Relaxed structures: Fm-3m KBr(100) on P-4m2 CdZnTe2(100) [zincblende (110)]

4 cells of KBr(100) on 3 of CdZnTe2(100), with [001] along [001]; the film is strained by +1.5% and −2.5% in the plane and +0.4% along its normal. The learned potential PET-MAD placed the film on the substrate, for up to three pairs of terminations. DFT then relaxed up to 6 Å on each side of the interface, with the rest of the substrate held and the rest of the film rigid, and the same atoms of each slab alone.

The interface (24 Br, 15 Cd, 24 K, 30 Te and 15 Zn atoms), relaxed in r2SCAN+rVV10:
108
Lattice="0 6.3806 0 -13.2915 0 0 0 0 53.76" pbc="T T F"
Te -8.863 1.645 6.876
Te -4.432 1.645 6.876
Te -0.002 1.645 6.876
Zn -11.079 2.778 7.665
Zn -6.649 2.778 7.665
Zn -2.219 2.778 7.665
Cd -13.29 0.088 9.22
Cd -8.86 0.088 9.22
Cd -4.429 0.088 9.22
Te -11.077 4.718 9.389
Te -6.646 4.718 9.389
Te -2.216 4.718 9.389
Te -8.861 1.727 11.544
Te -4.431 1.727 11.544
Te 0 1.727 11.544
Zn -11.076 3.19 11.544
Zn -6.646 3.19 11.544
Zn -2.215 3.19 11.544
Cd -8.861 0 13.759
Cd -4.431 0 13.759
Cd 0 0 13.759
Te -11.076 4.653 13.759
Te -6.646 4.653 13.759
Te -2.215 4.653 13.759
Te -8.861 1.727 15.975
Te -4.431 1.727 15.975
Te 0 1.727 15.975
Zn -11.076 3.19 15.975
Zn -6.646 3.19 15.975
Zn -2.215 3.19 15.975
Cd -8.861 0 18.19
Cd -4.431 0 18.19
Cd 0 0 18.19
Te -11.076 4.653 18.19
Te -6.646 4.653 18.19
Te -2.215 4.653 18.19
Te -8.861 1.727 20.405
Te -4.431 1.727 20.405
Te 0 1.727 20.405
Zn -11.076 3.19 20.405
Zn -6.646 3.19 20.405
Zn -2.215 3.19 20.405
Te -11.052 4.644 22.619
Te -6.664 4.646 22.618
Te -2.21 4.646 22.613
Cd -13.272 6.362 22.593
Cd -4.44 6.36 22.591
Cd -8.859 0.034 22.657
Te -13.256 1.74 24.797
Te -4.457 1.74 24.794
Zn -2.211 3.162 24.831
Te -8.858 1.692 24.932
Zn -11.015 3.236 24.878
Zn -6.701 3.234 24.873
Cd -4.419 5.915 26.415
Cd -0.002 5.923 26.43
Cd -8.851 6.14 26.968
Te -2.211 4.449 27.097
Te -11.075 4.489 27.162
Te -6.632 4.482 27.158
Br -8.834 0.271 29.822
K -8.831 3.408 30.269
Br -2.181 0.064 30.502
K -2.181 3.232 30.517
K -12.202 6.34 30.464
K -5.455 6.341 30.463
Br -5.492 3.139 30.647
Br -12.161 3.137 30.651
Br -8.828 3.28 33.635
Br -12.111 0.012 33.743
Br -5.548 0.014 33.741
K -2.182 0.043 33.749
K -8.83 0.091 33.722
K -12.163 3.204 33.807
K -5.494 3.206 33.804
Br -2.183 3.234 33.792
K -12.158 0.041 37.029
Br -8.835 0.041 37.029
K -5.512 0.041 37.029
Br -2.189 0.041 37.029
Br -12.158 3.231 37.029
K -8.835 3.231 37.029
Br -5.512 3.231 37.029
K -2.189 3.231 37.029
Br -12.158 0.041 40.314
K -8.835 0.041 40.314
Br -5.512 0.041 40.314
K -2.189 0.041 40.314
K -12.158 3.231 40.314
Br -8.835 3.231 40.314
K -5.512 3.231 40.314
Br -2.189 3.231 40.314
K -12.146 0.048 43.603
Br -8.84 0.04 43.593
K -5.5 0.048 43.603
Br -2.194 0.04 43.593
Br -12.163 3.231 43.593
K -8.823 3.238 43.603
Br -5.517 3.231 43.593
K -2.177 3.238 43.603
Br -12.156 0.039 46.882
K -8.833 0.04 46.866
Br -5.511 0.039 46.882
K -2.187 0.04 46.866
K -12.156 3.23 46.866
Br -8.834 3.229 46.882
K -5.51 3.23 46.866
Br -2.188 3.229 46.882

The strained slab of Fm-3m KBr(100) alone (24 Br and 24 K atoms), relaxed in r2SCAN+rVV10:
48
Lattice="0 6.3806 0 -13.2915 0 0 0 0 30.24" pbc="T T F"
K -12.147 0.037 6.946
Br -8.825 0.038 6.912
K -5.502 0.035 6.949
Br -2.179 0.028 6.922
Br -12.138 3.228 6.907
K -8.814 3.224 6.938
Br -5.499 3.224 6.913
K -2.172 3.222 6.951
Br -12.149 0.032 10.208
K -8.823 0.028 10.19
Br -5.505 0.025 10.207
K -2.175 0.023 10.199
K -12.147 3.222 10.188
Br -8.826 3.223 10.204
K -5.501 3.213 10.195
Br -2.178 3.206 10.209
K -12.163 0.038 13.48
Br -8.84 0.038 13.48
K -5.517 0.038 13.48
Br -2.194 0.038 13.48
Br -12.163 3.228 13.48
K -8.84 3.228 13.48
Br -5.517 3.228 13.48
K -2.194 3.228 13.48
Br -12.163 0.038 16.765
K -8.84 0.038 16.765
Br -5.517 0.038 16.765
K -2.194 0.038 16.765
K -12.163 3.228 16.765
Br -8.84 3.228 16.765
K -5.517 3.228 16.765
Br -2.194 3.228 16.765
Br -8.845 0.037 20.045
Br -2.199 0.037 20.045
Br -12.168 3.228 20.045
Br -5.522 3.228 20.045
K -12.15 0.045 20.054
K -5.504 0.045 20.054
K -8.827 3.236 20.054
K -2.181 3.236 20.054
Br -12.161 0.036 23.334
K -8.838 0.037 23.317
Br -5.515 0.036 23.334
K -2.192 0.037 23.317
K -12.161 3.228 23.317
Br -8.838 3.226 23.334
K -5.515 3.228 23.317
Br -2.192 3.226 23.334

The interface (24 Br, 15 Cd, 24 K, 30 Te and 15 Zn atoms), relaxed in r2SCAN+rVV10:
108
Lattice="0 6.3806 0 -13.2915 0 0 0 0 53.76" pbc="T T F"
Te -11.08 4.465 6.893
Te -6.65 4.465 6.893
Te -2.219 4.465 6.893
Cd -8.865 5.92 7.612
Cd -4.434 5.92 7.612
Cd -0.004 5.92 7.612
Zn -11.079 3.23 9.199
Zn -6.648 3.23 9.199
Zn -2.218 3.23 9.199
Te -8.864 1.747 9.258
Te -4.434 1.747 9.258
Te -0.003 1.747 9.258
Cd -8.861 0 11.462
Cd -4.431 0 11.462
Cd 0 0 11.462
Te -11.076 4.653 11.462
Te -6.646 4.653 11.462
Te -2.215 4.653 11.462
Te -8.861 1.727 13.678
Te -4.431 1.727 13.678
Te 0 1.727 13.678
Zn -11.076 3.19 13.678
Zn -6.646 3.19 13.678
Zn -2.215 3.19 13.678
Cd -8.861 0 15.893
Cd -4.431 0 15.893
Cd 0 0 15.893
Te -11.076 4.653 15.893
Te -6.646 4.653 15.893
Te -2.215 4.653 15.893
Te -8.861 1.727 18.108
Te -4.431 1.727 18.108
Te 0 1.727 18.108
Zn -11.076 3.19 18.108
Zn -6.646 3.19 18.108
Zn -2.215 3.19 18.108
Cd -8.861 0 20.323
Cd -4.431 0 20.323
Cd 0 0 20.323
Te -11.076 4.653 20.323
Te -6.646 4.653 20.323
Te -2.215 4.653 20.323
Zn -11.069 3.153 22.488
Zn -2.217 3.151 22.487
Te -13.288 1.692 22.563
Te -8.847 1.701 22.561
Te -4.439 1.702 22.561
Zn -6.644 3.199 22.555
Te -11.045 4.68 24.657
Te -2.235 4.677 24.654
Cd -4.475 0.035 24.848
Te -6.641 4.639 24.799
Cd -13.287 6.362 24.831
Cd -8.804 0.039 24.851
Zn -11.073 2.723 26.344
Zn -2.21 2.721 26.341
Zn -6.638 2.987 26.876
Te -13.287 1.601 27.119
Te -8.885 1.607 27.156
Te -4.394 1.602 27.154
Br -6.623 3.848 29.37
K -6.609 0.566 30.178
K -9.993 3.491 30.369
K -3.217 3.489 30.364
K -13.251 0.366 30.521
Br -13.25 3.579 30.525
Br -9.93 0.285 30.661
Br -3.284 0.283 30.65
Br -6.605 0.385 33.598
K -13.247 3.538 33.74
Br -9.873 3.514 33.711
Br -3.336 3.512 33.706
Br -13.251 0.348 33.797
K -9.94 0.326 33.795
K -3.269 0.324 33.79
K -6.604 3.576 33.76
K -13.255 0.337 37.018
Br -9.932 0.337 37.018
K -6.609 0.337 37.018
Br -3.287 0.337 37.018
Br -13.255 3.527 37.018
K -9.932 3.527 37.018
Br -6.609 3.527 37.018
K -3.287 3.527 37.018
Br -13.255 0.337 40.303
K -9.932 0.337 40.303
Br -6.609 0.337 40.303
K -3.287 0.337 40.303
K -13.255 3.527 40.303
Br -9.932 3.527 40.303
K -6.609 3.527 40.303
Br -3.287 3.527 40.303
K -13.243 0.345 43.592
Br -9.937 0.337 43.583
K -6.597 0.345 43.592
Br -3.292 0.337 43.583
Br -13.26 3.527 43.583
K -9.92 3.535 43.592
Br -6.614 3.527 43.583
K -3.274 3.535 43.592
Br -13.254 0.335 46.872
K -9.93 0.337 46.856
Br -6.608 0.335 46.872
K -3.284 0.337 46.856
K -13.253 3.527 46.856
Br -9.931 3.526 46.872
K -6.607 3.527 46.856
Br -3.285 3.526 46.872
